Relaxed structures from a DFT study of an adlayer of BH on Ir(211)

They can include metastable forms and reference structures, such as a clean host or a free molecule. Learned potentials proposed many of the starting structures, and made any amorphous part.

A slab (B20H20Ir72), relaxed in rev-vdW-DF2 with the first 36 atoms held:
112
Lattice="10.5678 0 0 -2.1136 10.3543 0 0 0 25" pbc="T T F"
Ir 9.511 0.863 6
Ir 7.397 2.589 6
Ir 5.284 4.314 6
Ir 3.17 6.04 6
Ir 1.057 7.766 6
Ir -1.057 9.492 6
Ir 3.523 0 6.788
Ir 1.409 1.726 6.788
Ir -0.705 3.451 6.788
Ir 7.75 5.177 6.788
Ir 5.636 6.903 6.788
Ir 3.523 8.629 6.788
Ir 5.988 0.863 7.575
Ir 3.875 2.589 7.575
Ir 1.761 4.314 7.575
Ir -0.352 6.04 7.575
Ir 8.102 7.766 7.575
Ir 5.988 9.492 7.575
Ir 0 0 8.363
Ir 8.454 1.726 8.363
Ir 6.341 3.451 8.363
Ir 4.227 5.177 8.363
Ir 2.114 6.903 8.363
Ir 0 8.629 8.363
Ir 2.466 0.863 9.151
Ir 0.352 2.589 9.151
Ir 8.806 4.314 9.151
Ir 6.693 6.04 9.151
Ir 4.579 7.766 9.151
Ir 2.466 9.492 9.151
Ir 7.045 0 9.938
Ir 4.932 1.726 9.938
Ir 2.818 3.451 9.938
Ir 0.705 5.177 9.938
Ir -1.409 6.903 9.938
Ir 7.045 8.629 9.938
Ir 9.514 0.866 10.673
Ir 7.383 2.581 10.683
Ir 5.273 4.306 10.697
Ir 3.162 6.03 10.74
Ir 1.05 7.753 10.697
Ir -1.061 9.475 10.683
Ir 1.403 1.72 11.474
Ir 9.859 3.444 11.474
Ir 7.73 5.168 11.501
Ir 5.64 6.897 11.491
Ir 3.516 8.631 11.491
Ir 1.404 10.333 11.501
Ir 5.982 0.856 12.247
Ir 8.097 7.758 12.247
Ir 6.001 9.507 12.241
Ir 3.859 2.583 12.278
Ir 1.763 4.316 12.292
Ir -0.355 6.023 12.279
Ir 0.032 0.017 13.088
Ir 8.465 1.76 13.088
Ir 6.338 3.482 13.165
Ir 4.232 5.196 13.186
Ir 2.131 6.911 13.186
Ir 0.03 8.632 13.164
Ir 4.621 7.816 13.896
Ir 2.442 0.859 13.959
Ir 0.312 2.54 13.994
Ir 8.808 4.29 13.96
Ir 6.701 6.039 14.017
Ir 2.463 9.498 14.018
B 9.39 0.715 14.706
B 7.173 2.348 14.712
B -1.248 9.223 14.713
Ir 7.13 0.082 14.8
Ir 4.956 1.715 14.835
Ir 2.778 3.448 14.78
B 4.924 3.926 14.777
Ir 0.71 5.138 14.781
Ir 9.144 6.925 14.835
B 0.749 7.335 14.777
Ir 7.109 8.727 14.8
B 4.861 6.118 15.073
B 2.909 7.712 15.073
B 3.537 0.209 15.618
B 1.55 1.912 15.607
B -0.549 3.627 15.607
B 7.952 5.233 15.619
B 5.241 8.575 15.84
H 9.635 1.014 15.949
H 7.459 2.716 15.926
H -0.943 9.576 15.927
H 5.284 4.188 16.014
B 7.257 6.934 15.97
H 0.933 7.741 16.014
B 3.229 10.223 15.97
B 6.619 1.659 16.214
B 4.335 3.22 16.248
H 4.574 5.98 16.223
B 0.174 6.617 16.248
H 2.831 7.404 16.223
B 8.757 8.542 16.215
B 6.663 10.318 16.189
B 1.808 4.37 16.33
H 1.278 1.561 16.723
H 9.728 3.29 16.723
H 7.746 4.714 16.681
H 0.955 10.257 16.681
H 4.972 8.247 16.953
H 6.898 6.825 17.103
H 3.193 9.85 17.103
H 8.811 0.005 17.382
H 6.683 1.728 17.404
H 4.324 3.239 17.44
H 0.194 6.61 17.441
H -1.758 8.619 17.404
H 1.847 4.419 17.523

A slab (B20H20Ir72), relaxed in rev-vdW-DF2 with the first 36 atoms held:
112
Lattice="10.5678 0 0 -2.1136 10.3543 0 0 0 25" pbc="T T F"
Ir 9.511 0.863 6
Ir 7.397 2.589 6
Ir 5.284 4.314 6
Ir 3.17 6.04 6
Ir 1.057 7.766 6
Ir -1.057 9.492 6
Ir 3.523 0 6.788
Ir 1.409 1.726 6.788
Ir -0.705 3.451 6.788
Ir 7.75 5.177 6.788
Ir 5.636 6.903 6.788
Ir 3.523 8.629 6.788
Ir 5.988 0.863 7.575
Ir 3.875 2.589 7.575
Ir 1.761 4.314 7.575
Ir -0.352 6.04 7.575
Ir 8.102 7.766 7.575
Ir 5.988 9.492 7.575
Ir 0 0 8.363
Ir 8.454 1.726 8.363
Ir 6.341 3.451 8.363
Ir 4.227 5.177 8.363
Ir 2.114 6.903 8.363
Ir 0 8.629 8.363
Ir 2.466 0.863 9.151
Ir 0.352 2.589 9.151
Ir 8.806 4.314 9.151
Ir 6.693 6.04 9.151
Ir 4.579 7.766 9.151
Ir 2.466 9.492 9.151
Ir 7.045 0 9.938
Ir 4.932 1.726 9.938
Ir 2.818 3.451 9.938
Ir 0.705 5.177 9.938
Ir -1.409 6.903 9.938
Ir 7.045 8.629 9.938
Ir 9.503 0.853 10.701
Ir 7.386 2.576 10.69
Ir 5.273 4.3 10.689
Ir 3.162 6.03 10.702
Ir 1.045 7.753 10.69
Ir -1.067 9.477 10.69
Ir 1.39 1.722 11.502
Ir 9.863 3.432 11.501
Ir 7.744 5.171 11.464
Ir 5.617 6.899 11.501
Ir 3.522 8.609 11.501
Ir 1.403 10.347 11.464
Ir 5.99 0.852 12.262
Ir 3.864 2.588 12.262
Ir 1.756 4.308 12.253
Ir -0.35 6.029 12.262
Ir 8.09 7.765 12.262
Ir 5.983 9.485 12.253
Ir 0.032 0.018 13.143
Ir 8.465 1.76 13.143
Ir 6.381 3.501 13.124
Ir 4.259 5.195 13.143
Ir 2.124 6.938 13.143
Ir 0.04 8.678 13.124
Ir 2.503 0.88 13.915
Ir 8.816 4.353 13.916
Ir 6.729 6.058 13.915
Ir 2.476 9.531 13.915
Ir 0.33 2.562 14.116
Ir 4.558 7.739 14.115
B 9.305 0.609 14.72
B 7.118 2.283 14.737
B 5.039 3.979 14.738
B 2.964 5.787 14.72
B 0.777 7.46 14.738
B -1.303 9.155 14.736
Ir 4.961 1.761 14.769
Ir -1.38 6.937 14.769
Ir 7.08 0.051 14.868
Ir 2.861 3.495 14.868
Ir 0.739 5.228 14.868
Ir 7.089 8.672 14.868
B 3.72 0.243 15.578
B 1.68 1.75 15.62
B -0.734 3.723 15.621
B 7.948 5.42 15.578
B 5.907 6.927 15.62
B 3.493 8.899 15.62
H 9.617 0.992 15.925
H 5.363 4.334 15.949
H 3.277 6.168 15.925
H 1.06 7.848 15.949
H -0.978 9.509 15.95
H 7.4 2.67 15.95
B 1.072 3.471 16.119
B 5.301 8.649 16.12
B 6.527 1.608 16.239
B 4.496 3.264 16.239
B 2.429 5.133 16.236
B 0.184 6.784 16.239
B 8.725 8.444 16.239
B 6.657 10.309 16.236
H 1.493 1.196 16.668
H 9.327 3.43 16.669
H 7.663 5.072 16.688
H 5.72 6.374 16.668
H 2.987 8.606 16.669
H 1.322 10.249 16.688
H 0.951 3.321 17.298
H 5.178 8.499 17.299
H 8.857 0.062 17.421
H 6.567 1.644 17.431
H 4.525 3.311 17.431
H 2.518 5.239 17.421
H 0.225 6.822 17.43
H 8.753 8.488 17.431

A slab (B20H20Ir72), relaxed in rev-vdW-DF2 with the first 36 atoms held:
112
Lattice="10.5678 0 0 -2.1136 10.3543 0 0 0 25" pbc="T T F"
Ir 9.511 0.863 6
Ir 7.397 2.589 6
Ir 5.284 4.314 6
Ir 3.17 6.04 6
Ir 1.057 7.766 6
Ir -1.057 9.492 6
Ir 3.523 0 6.788
Ir 1.409 1.726 6.788
Ir -0.705 3.451 6.788
Ir 7.75 5.177 6.788
Ir 5.636 6.903 6.788
Ir 3.523 8.629 6.788
Ir 5.988 0.863 7.575
Ir 3.875 2.589 7.575
Ir 1.761 4.314 7.575
Ir -0.352 6.04 7.575
Ir 8.102 7.766 7.575
Ir 5.988 9.492 7.575
Ir 0 0 8.363
Ir 8.454 1.726 8.363
Ir 6.341 3.451 8.363
Ir 4.227 5.177 8.363
Ir 2.114 6.903 8.363
Ir 0 8.629 8.363
Ir 2.466 0.863 9.151
Ir 0.352 2.589 9.151
Ir 8.806 4.314 9.151
Ir 6.693 6.04 9.151
Ir 4.579 7.766 9.151
Ir 2.466 9.492 9.151
Ir 7.045 0 9.938
Ir 4.932 1.726 9.938
Ir 2.818 3.451 9.938
Ir 0.705 5.177 9.938
Ir -1.409 6.903 9.938
Ir 7.045 8.629 9.938
Ir 9.509 0.847 10.714
Ir 7.391 2.57 10.69
Ir 5.285 4.306 10.681
Ir 3.162 6.039 10.681
Ir 1.039 7.756 10.69
Ir -1.072 9.487 10.714
Ir 1.404 1.719 11.507
Ir 9.86 3.434 11.501
Ir 7.737 5.175 11.478
Ir 5.631 6.897 11.482
Ir 3.523 8.616 11.478
Ir 1.393 10.348 11.501
Ir 3.876 2.6 12.247
Ir 1.772 4.318 12.247
Ir 5.976 0.848 12.261
Ir -0.365 6.025 12.261
Ir 8.085 7.763 12.261
Ir 5.989 9.475 12.261
Ir 6.385 3.443 13.11
Ir 4.245 5.199 13.063
Ir 2.096 6.944 13.11
Ir 8.505 1.746 13.17
Ir 0.009 8.682 13.17
Ir 0.065 0.08 13.304
Ir 8.791 4.324 13.929
Ir 2.478 9.479 13.929
Ir 2.569 0.926 13.997
Ir 0.393 2.702 13.998
Ir 6.629 5.961 14.034
Ir 4.515 7.687 14.034
B 5.191 4.159 14.72
B 3.037 5.918 14.721
Ir 9.139 6.858 14.736
Ir 4.891 10.326 14.736
B 9.122 0.44 14.775
B 7.179 2.229 14.751
Ir 2.936 3.596 14.832
B 0.748 7.48 14.751
Ir 7.005 8.579 14.76
B -1.393 9.025 14.774
Ir 5.014 1.806 14.86
Ir 0.767 5.274 14.86
B 0.859 1.051 15.159
B 3.788 0.086 15.601
B -0.673 3.729 15.601
B 7.926 5.372 15.621
B 3.679 8.84 15.621
B 5.798 7.101 15.659
H 9.334 0.801 16.014
B 3.167 1.799 15.992
H 7.537 2.523 15.968
B 1.129 3.462 15.992
H 5.47 4.471 15.951
H 3.287 6.253 15.951
H 0.964 7.889 15.968
H -1.082 9.305 16.014
B 6.613 1.486 16.235
B 4.605 3.437 16.213
B 2.446 5.199 16.213
B 0.134 6.777 16.234
B 8.558 8.291 16.232
B 6.412 10.043 16.232
H 0.697 0.854 16.325
H 9.428 3.405 16.658
H 7.676 5.042 16.747
H 3.405 8.529 16.747
H 1.45 9.919 16.658
H 5.541 6.786 16.789
H 2.822 1.683 17.127
H 1.084 3.101 17.127
H 6.655 1.501 17.426
H 4.66 3.515 17.403
H 2.512 5.268 17.403
H 0.14 6.821 17.426
H 8.538 8.302 17.424
H 6.426 10.026 17.424

A slab (B20H20Ir72), relaxed in rev-vdW-DF2 with the first 36 atoms held:
112
Lattice="10.5678 0 0 -2.1136 10.3543 0 0 0 25" pbc="T T F"
Ir 9.511 0.863 6
Ir 7.397 2.589 6
Ir 5.284 4.314 6
Ir 3.17 6.04 6
Ir 1.057 7.766 6
Ir -1.057 9.492 6
Ir 3.523 0 6.788
Ir 1.409 1.726 6.788
Ir -0.705 3.451 6.788
Ir 7.75 5.177 6.788
Ir 5.636 6.903 6.788
Ir 3.523 8.629 6.788
Ir 5.988 0.863 7.575
Ir 3.875 2.589 7.575
Ir 1.761 4.314 7.575
Ir -0.352 6.04 7.575
Ir 8.102 7.766 7.575
Ir 5.988 9.492 7.575
Ir 0 0 8.363
Ir 8.454 1.726 8.363
Ir 6.341 3.451 8.363
Ir 4.227 5.177 8.363
Ir 2.114 6.903 8.363
Ir 0 8.629 8.363
Ir 2.466 0.863 9.151
Ir 0.352 2.589 9.151
Ir 8.806 4.314 9.151
Ir 6.693 6.04 9.151
Ir 4.579 7.766 9.151
Ir 2.466 9.492 9.151
Ir 7.045 0 9.938
Ir 4.932 1.726 9.938
Ir 2.818 3.451 9.938
Ir 0.705 5.177 9.938
Ir -1.409 6.903 9.938
Ir 7.045 8.629 9.938
Ir 9.496 0.856 10.687
Ir 7.385 2.578 10.693
Ir 5.272 4.302 10.74
Ir 3.167 6.027 10.697
Ir 1.048 7.751 10.68
Ir -1.054 9.492 10.674
Ir 1.395 1.726 11.491
Ir 9.855 3.434 11.513
Ir 7.753 5.178 11.48
Ir 5.625 6.904 11.492
Ir 3.517 8.605 11.497
Ir 1.404 10.346 11.466
Ir -0.357 6.029 12.247
Ir 8.109 7.782 12.239
Ir 5.981 9.482 12.25
Ir 5.983 0.856 12.28
Ir 3.868 2.587 12.307
Ir 1.76 4.304 12.261
Ir 0.018 0.025 13.101
Ir 0.033 8.654 13.098
Ir 8.455 1.761 13.162
Ir 6.335 3.464 13.173
Ir 4.231 5.162 13.198
Ir 2.141 6.92 13.159
Ir 2.469 0.845 13.942
Ir 8.801 4.32 13.903
Ir 6.72 6.091 13.9
Ir 2.453 9.497 13.95
Ir 0.31 2.548 14.003
Ir 4.573 7.771 14.02
B 9.335 0.677 14.726
B 0.853 7.512 14.713
B -1.222 9.263 14.7
Ir 4.905 1.744 14.804
B 7.056 2.212 14.78
Ir 0.662 5.199 14.76
B 2.878 5.648 14.758
Ir -1.357 6.969 14.787
Ir 7.125 8.714 14.813
Ir 4.967 10.347 14.834
Ir 2.823 3.432 14.903
B 7.015 4.381 15.054
B 5.018 5.982 15.081
B 3.681 0.185 15.584
B 1.562 1.747 15.599
B 3.538 8.852 15.616
B 9.341 5.042 15.816
B 7.364 6.839 15.848
B 0.83 3.43 15.938
H 1.154 7.814 15.941
H -0.923 9.584 15.922
H 9.578 1.028 15.951
H 7.433 2.464 16.011
H 3.003 6.132 15.972
B 5.336 8.498 15.974
H 6.718 4.255 16.203
H 4.931 5.675 16.232
B 0.263 6.779 16.196
B 8.77 8.549 16.199
B 6.627 10.302 16.211
B 6.478 1.494 16.251
B 2.28 5.013 16.252
B 4.025 2.681 16.378
H 1.367 1.205 16.654
H 3.063 8.552 16.678
H 1.271 10.18 16.69
H 9.087 4.747 16.945
H 7.096 6.502 16.959
H 0.457 3.307 17.069
H 5.299 8.129 17.109
H 8.801 0.009 17.401
H 6.486 1.513 17.444
H 2.315 5.095 17.442
H 0.298 6.811 17.387
H -1.748 8.606 17.39
H 4.085 2.757 17.57

A slab (B22H22Ir72), relaxed in rev-vdW-DF2 with the first 36 atoms held:
116
Lattice="10.5678 0 0 -2.1136 10.3543 0 0 0 25" pbc="T T F"
Ir 9.511 0.863 6
Ir 7.397 2.589 6
Ir 5.284 4.314 6
Ir 3.17 6.04 6
Ir 1.057 7.766 6
Ir -1.057 9.492 6
Ir 3.523 0 6.788
Ir 1.409 1.726 6.788
Ir -0.705 3.451 6.788
Ir 7.75 5.177 6.788
Ir 5.636 6.903 6.788
Ir 3.523 8.629 6.788
Ir 5.988 0.863 7.575
Ir 3.875 2.589 7.575
Ir 1.761 4.314 7.575
Ir -0.352 6.04 7.575
Ir 8.102 7.766 7.575
Ir 5.988 9.492 7.575
Ir 0 0 8.363
Ir 8.454 1.726 8.363
Ir 6.341 3.451 8.363
Ir 4.227 5.177 8.363
Ir 2.114 6.903 8.363
Ir 0 8.629 8.363
Ir 2.466 0.863 9.151
Ir 0.352 2.589 9.151
Ir 8.806 4.314 9.151
Ir 6.693 6.04 9.151
Ir 4.579 7.766 9.151
Ir 2.466 9.492 9.151
Ir 7.045 0 9.938
Ir 4.932 1.726 9.938
Ir 2.818 3.451 9.938
Ir 0.705 5.177 9.938
Ir -1.409 6.903 9.938
Ir 7.045 8.629 9.938
Ir 9.492 0.862 10.694
Ir 7.386 2.579 10.733
Ir 5.277 4.301 10.733
Ir 3.173 6.022 10.694
Ir 1.061 7.765 10.659
Ir -1.058 9.495 10.66
Ir 3.522 0 11.478
Ir 1.393 1.717 11.502
Ir 9.861 3.434 11.497
Ir 7.744 5.17 11.492
Ir 5.619 6.897 11.497
Ir 3.517 8.611 11.502
Ir 1.759 4.3 12.249
Ir -0.336 6.05 12.235
Ir 8.108 7.784 12.235
Ir 5.975 9.487 12.249
Ir 5.975 0.844 12.277
Ir 3.859 2.572 12.277
Ir 0.006 8.636 13.017
Ir 10.54 0.029 13.1
Ir 2.147 6.881 13.1
Ir 8.436 1.764 13.292
Ir 6.359 3.474 13.333
Ir 4.268 5.167 13.292
Ir 8.877 4.416 13.914
Ir 6.778 6.129 13.914
Ir 2.378 0.743 14.002
Ir 0.377 2.587 13.989
Ir 4.573 7.79 13.989
Ir 2.365 9.382 14.002
B 0.971 7.654 14.707
B -1.149 9.386 14.707
B 9.235 0.487 14.758
Ir 4.827 1.598 14.753
Ir 0.72 5.264 14.806
B 2.857 5.695 14.758
Ir -1.282 7.059 14.808
Ir 7.128 8.662 14.806
B 6.945 2.089 14.855
Ir 2.774 3.419 14.887
B 4.885 3.771 14.855
Ir 4.909 10.305 14.887
B 9.224 2.775 15.128
B 7.192 4.495 15.121
B 5.101 6.142 15.128
B 3.626 0.127 15.635
B 1.564 1.756 15.64
B 3.521 8.787 15.64
B 9.444 5.22 15.879
B 7.453 6.846 15.879
H 9.58 0.808 15.973
B 0.884 3.473 15.98
H 3.102 6.097 15.973
H 1.235 7.889 15.962
B 5.34 8.464 15.98
H -0.971 9.69 15.962
H 7.118 2.449 16.105
H 5.203 4.013 16.105
B 0.348 6.888 16.188
B 8.793 8.622 16.188
B 6.311 1.372 16.305
H 9.025 2.63 16.296
B 4.309 3.006 16.305
H 7.056 4.327 16.294
B 2.305 5.027 16.263
H 4.998 5.917 16.296
B 6.578 10.167 16.263
H 1.328 1.258 16.707
H 3.081 8.456 16.707
H 1.246 10.154 16.759
H 9.194 4.91 17.003
H 7.199 6.539 17.002
H 0.51 3.36 17.108
H 5.303 8.074 17.108
H 0.382 6.926 17.381
H -1.745 8.662 17.381
H 6.295 1.344 17.497
H 4.285 2.985 17.498
H 2.372 5.115 17.452
H 6.651 10.25 17.451

A slab (B22H22Ir72), relaxed in rev-vdW-DF2 with the first 36 atoms held:
116
Lattice="10.5678 0 0 -2.1136 10.3543 0 0 0 25" pbc="T T F"
Ir 9.511 0.863 6
Ir 7.397 2.589 6
Ir 5.284 4.314 6
Ir 3.17 6.04 6
Ir 1.057 7.766 6
Ir -1.057 9.492 6
Ir 3.523 0 6.788
Ir 1.409 1.726 6.788
Ir -0.705 3.451 6.788
Ir 7.75 5.177 6.788
Ir 5.636 6.903 6.788
Ir 3.523 8.629 6.788
Ir 5.988 0.863 7.575
Ir 3.875 2.589 7.575
Ir 1.761 4.314 7.575
Ir -0.352 6.04 7.575
Ir 8.102 7.766 7.575
Ir 5.988 9.492 7.575
Ir 0 0 8.363
Ir 8.454 1.726 8.363
Ir 6.341 3.451 8.363
Ir 4.227 5.177 8.363
Ir 2.114 6.903 8.363
Ir 0 8.629 8.363
Ir 2.466 0.863 9.151
Ir 0.352 2.589 9.151
Ir 8.806 4.314 9.151
Ir 6.693 6.04 9.151
Ir 4.579 7.766 9.151
Ir 2.466 9.492 9.151
Ir 7.045 0 9.938
Ir 4.932 1.726 9.938
Ir 2.818 3.451 9.938
Ir 0.705 5.177 9.938
Ir -1.409 6.903 9.938
Ir 7.045 8.629 9.938
Ir 9.514 0.867 10.664
Ir 7.389 2.586 10.678
Ir 5.262 4.304 10.706
Ir 3.162 6.03 10.73
Ir 1.051 7.742 10.706
Ir -1.057 9.482 10.678
Ir 1.394 1.732 11.493
Ir -0.695 3.438 11.493
Ir 7.731 5.171 11.492
Ir 5.627 6.889 11.492
Ir 3.511 8.617 11.493
Ir 1.407 10.335 11.492
Ir 5.995 0.859 12.238
Ir 8.097 7.772 12.238
Ir 6.005 9.512 12.235
Ir 3.85 2.576 12.283
Ir 1.754 4.304 12.262
Ir -0.36 6.014 12.283
Ir 0.026 0.016 13.061
Ir 8.465 1.755 13.062
Ir 6.313 3.476 13.148
Ir 0.03 8.606 13.147
Ir 4.245 5.194 13.297
Ir 2.127 6.924 13.296
Ir 2.438 0.813 13.914
Ir 8.764 4.277 13.913
Ir 4.662 7.867 13.91
Ir 6.75 6.079 13.953
Ir 2.493 9.555 13.953
Ir 0.274 2.493 14.156
B 9.423 0.755 14.734
B 7.192 2.373 14.696
B 2.709 5.475 14.74
B -1.226 9.249 14.696
Ir 7.165 0.117 14.816
B 4.979 3.873 14.814
B 0.686 7.378 14.813
Ir 7.136 8.769 14.816
Ir 4.98 1.709 14.862
Ir 2.832 3.317 14.903
Ir 0.569 5.164 14.902
Ir 9.133 6.947 14.862
B 5.045 6.218 15.11
B 2.971 7.912 15.11
B 3.565 0.16 15.574
B 1.609 1.661 15.65
B 9.759 3.634 15.649
B 7.899 5.251 15.574
H 7.449 2.76 15.912
H 3.048 5.891 15.941
B 5.279 8.622 15.867
H -0.899 9.577 15.912
H 9.645 1.027 15.994
H 5.323 4.199 16.032
B 7.272 6.975 15.971
H 0.936 7.78 16.031
B 3.266 10.246 15.971
B 1.007 3.391 16.135
B 6.664 1.688 16.214
B 8.775 8.593 16.213
B 6.684 10.344 16.212
B 4.429 3.176 16.314
B 2.243 4.904 16.289
H 4.856 6.064 16.279
B 0.113 6.701 16.313
H 2.857 7.696 16.278
H 7.616 4.749 16.625
H 1.016 10.136 16.625
H 1.391 1.104 16.688
H 9.258 3.308 16.687
H 5.023 8.309 16.987
H 6.917 6.855 17.103
H 3.219 9.874 17.104
H 0.839 3.184 17.3
H 8.82 0.017 17.405
H 6.74 1.757 17.403
H -1.74 8.681 17.402
H 4.451 3.205 17.506
H 2.375 5.066 17.466
H 0.137 6.729 17.505

A slab (B22H22Ir72), relaxed in rev-vdW-DF2 with the first 36 atoms held:
116
Lattice="10.5678 0 0 -2.1136 10.3543 0 0 0 25" pbc="T T F"
Ir 9.511 0.863 6
Ir 7.397 2.589 6
Ir 5.284 4.314 6
Ir 3.17 6.04 6
Ir 1.057 7.766 6
Ir -1.057 9.492 6
Ir 3.523 0 6.788
Ir 1.409 1.726 6.788
Ir -0.705 3.451 6.788
Ir 7.75 5.177 6.788
Ir 5.636 6.903 6.788
Ir 3.523 8.629 6.788
Ir 5.988 0.863 7.575
Ir 3.875 2.589 7.575
Ir 1.761 4.314 7.575
Ir -0.352 6.04 7.575
Ir 8.102 7.766 7.575
Ir 5.988 9.492 7.575
Ir 0 0 8.363
Ir 8.454 1.726 8.363
Ir 6.341 3.451 8.363
Ir 4.227 5.177 8.363
Ir 2.114 6.903 8.363
Ir 0 8.629 8.363
Ir 2.466 0.863 9.151
Ir 0.352 2.589 9.151
Ir 8.806 4.314 9.151
Ir 6.693 6.04 9.151
Ir 4.579 7.766 9.151
Ir 2.466 9.492 9.151
Ir 7.045 0 9.938
Ir 4.932 1.726 9.938
Ir 2.818 3.451 9.938
Ir 0.705 5.177 9.938
Ir -1.409 6.903 9.938
Ir 7.045 8.629 9.938
Ir 9.511 0.867 10.663
Ir 7.385 2.588 10.719
Ir 5.268 4.305 10.723
Ir 3.164 6.024 10.728
Ir 1.063 7.757 10.688
Ir -1.059 9.487 10.665
Ir 1.392 1.722 11.49
Ir -0.699 3.441 11.483
Ir 7.747 5.175 11.478
Ir 5.627 6.891 11.488
Ir 3.505 8.618 11.494
Ir 1.41 10.337 11.497
Ir -0.34 6.03 12.242
Ir 8.102 7.766 12.237
Ir 5.994 9.514 12.244
Ir 5.994 0.869 12.275
Ir 3.854 2.568 12.306
Ir 1.747 4.292 12.261
Ir 10.562 0.006 13.065
Ir 8.423 1.74 13.082
Ir 0.032 8.611 13.103
Ir 6.29 3.426 13.22
Ir 4.231 5.171 13.337
Ir 2.151 6.917 13.274
Ir 8.784 4.326 13.87
Ir 6.732 6.077 13.918
Ir 4.653 7.848 13.9
Ir 2.377 0.771 13.956
Ir 2.485 9.544 13.977
Ir 0.257 2.513 14.069
B -1.181 9.325 14.687
Ir 7.135 0.108 14.848
B 9.344 0.674 14.75
Ir 0.611 5.186 14.812
B 2.759 5.503 14.796
Ir -1.415 6.966 14.783
B 0.73 7.447 14.756
Ir 7.132 8.697 14.777
Ir 4.929 1.68 14.891
Ir 2.738 3.321 14.872
B 4.903 3.8 14.87
B 7.066 4.306 15.041
B 8.949 2.652 15.055
B 5.053 6.21 15.12
B 2.985 7.886 15.114
B 3.511 0.151 15.596
B 1.531 1.692 15.64
B 9.306 5.113 15.84
B 7.317 6.85 15.866
B 5.309 8.604 15.851
H -0.928 9.581 15.937
H 9.732 0.802 16.003
B 0.809 3.396 15.994
H 3.042 5.852 16.023
H 0.953 7.824 15.983
B 3.198 10.188 15.983
H 5.066 4.192 16.116
H 8.648 2.538 16.203
H 6.962 4.073 16.206
B 0.142 6.747 16.242
B 8.758 8.572 16.171
B 6.667 10.229 16.221
B 6.41 1.391 16.287
B 4.281 3.11 16.333
B 2.184 4.86 16.292
H 4.89 6.061 16.293
H 2.868 7.666 16.281
H 1.296 1.175 16.697
H 0.964 10.16 16.661
H 9.018 4.78 16.947
H 7.073 6.55 16.995
H 5.035 8.279 16.966
H 0.402 3.248 17.108
H 3.154 9.821 17.124
H 6.736 1.812 17.354
H 0.186 6.783 17.433
H 8.795 8.613 17.364
H 6.686 10.275 17.415
H 4.271 3.089 17.526
H 2.236 4.966 17.481

A slab (B22H22Ir72), relaxed in rev-vdW-DF2 with the first 36 atoms held:
116
Lattice="10.5678 0 0 -2.1136 10.3543 0 0 0 25" pbc="T T F"
Ir 9.511 0.863 6
Ir 7.397 2.589 6
Ir 5.284 4.314 6
Ir 3.17 6.04 6
Ir 1.057 7.766 6
Ir -1.057 9.492 6
Ir 3.523 0 6.788
Ir 1.409 1.726 6.788
Ir -0.705 3.451 6.788
Ir 7.75 5.177 6.788
Ir 5.636 6.903 6.788
Ir 3.523 8.629 6.788
Ir 5.988 0.863 7.575
Ir 3.875 2.589 7.575
Ir 1.761 4.314 7.575
Ir -0.352 6.04 7.575
Ir 8.102 7.766 7.575
Ir 5.988 9.492 7.575
Ir 0 0 8.363
Ir 8.454 1.726 8.363
Ir 6.341 3.451 8.363
Ir 4.227 5.177 8.363
Ir 2.114 6.903 8.363
Ir 0 8.629 8.363
Ir 2.466 0.863 9.151
Ir 0.352 2.589 9.151
Ir 8.806 4.314 9.151
Ir 6.693 6.04 9.151
Ir 4.579 7.766 9.151
Ir 2.466 9.492 9.151
Ir 7.045 0 9.938
Ir 4.932 1.726 9.938
Ir 2.818 3.451 9.938
Ir 0.705 5.177 9.938
Ir -1.409 6.903 9.938
Ir 7.045 8.629 9.938
Ir 9.501 0.861 10.678
Ir 7.375 2.577 10.703
Ir 5.275 4.303 10.73
Ir 3.165 6.018 10.705
Ir 1.052 7.758 10.673
Ir -1.056 9.494 10.664
Ir 3.506 0.006 11.491
Ir 1.412 1.719 11.509
Ir 9.857 3.434 11.503
Ir 7.743 5.169 11.489
Ir 5.618 6.886 11.496
Ir 3.523 8.61 11.49
Ir -0.355 6.042 12.235
Ir 8.113 7.787 12.235
Ir 5.994 9.487 12.24
Ir 5.968 0.849 12.283
Ir 3.861 2.577 12.268
Ir 1.757 4.294 12.267
Ir 0.011 0.029 13.067
Ir 8.425 1.762 13.142
Ir 2.143 6.898 13.136
Ir 0.026 8.652 13.063
Ir 6.34 3.462 13.299
Ir 4.224 5.175 13.316
Ir 8.844 4.348 13.867
Ir 6.762 6.14 13.919
Ir 2.449 9.448 13.906
Ir 0.259 2.551 13.967
Ir 4.604 7.827 13.957
Ir 2.426 0.793 14.116
B 9.332 0.693 14.706
B 0.875 7.536 14.691
B -1.159 9.346 14.712
B 7.115 2.159 14.821
B 4.812 3.743 14.761
Ir 0.64 5.236 14.793
B 2.791 5.691 14.79
Ir -1.336 7.021 14.799
Ir 7.168 8.755 14.83
Ir 4.968 1.596 14.918
Ir 4.994 10.338 14.86
Ir 2.638 3.453 14.992
B 7.195 4.478 15.105
B 5.079 6.185 15.122
B 1.302 1.746 15.647
B 3.569 8.804 15.575
B 1.613 10.285 15.629
B 9.316 5.106 15.822
H 9.546 1.075 15.931
B 0.549 3.445 15.92
B 7.399 6.895 15.877
H 1.193 7.832 15.919
H 7.469 2.472 16.037
H 5.151 4.176 15.954
H 3.008 6.151 15.996
B 5.38 8.521 15.974
H -0.884 9.611 15.957
B 3.169 1.643 16.145
B 0.281 6.851 16.197
B 8.81 8.598 16.206
B 6.67 10.331 16.215
B 6.568 1.449 16.318
B 4.362 3.179 16.313
H 6.956 4.332 16.266
B 2.209 5.088 16.303
H 4.95 5.971 16.29
H 0.867 1.212 16.629
H 3.127 8.433 16.627
H 1.357 9.722 16.656
H 9.065 4.849 16.96
H 7.146 6.575 16.997
H 0.184 3.324 17.052
H 5.327 8.151 17.107
H 2.969 1.451 17.308
H 8.857 0.041 17.404
H 0.312 6.904 17.387
H -1.717 8.646 17.398
H 6.594 1.477 17.51
H 4.51 3.332 17.489
H 2.219 5.163 17.492
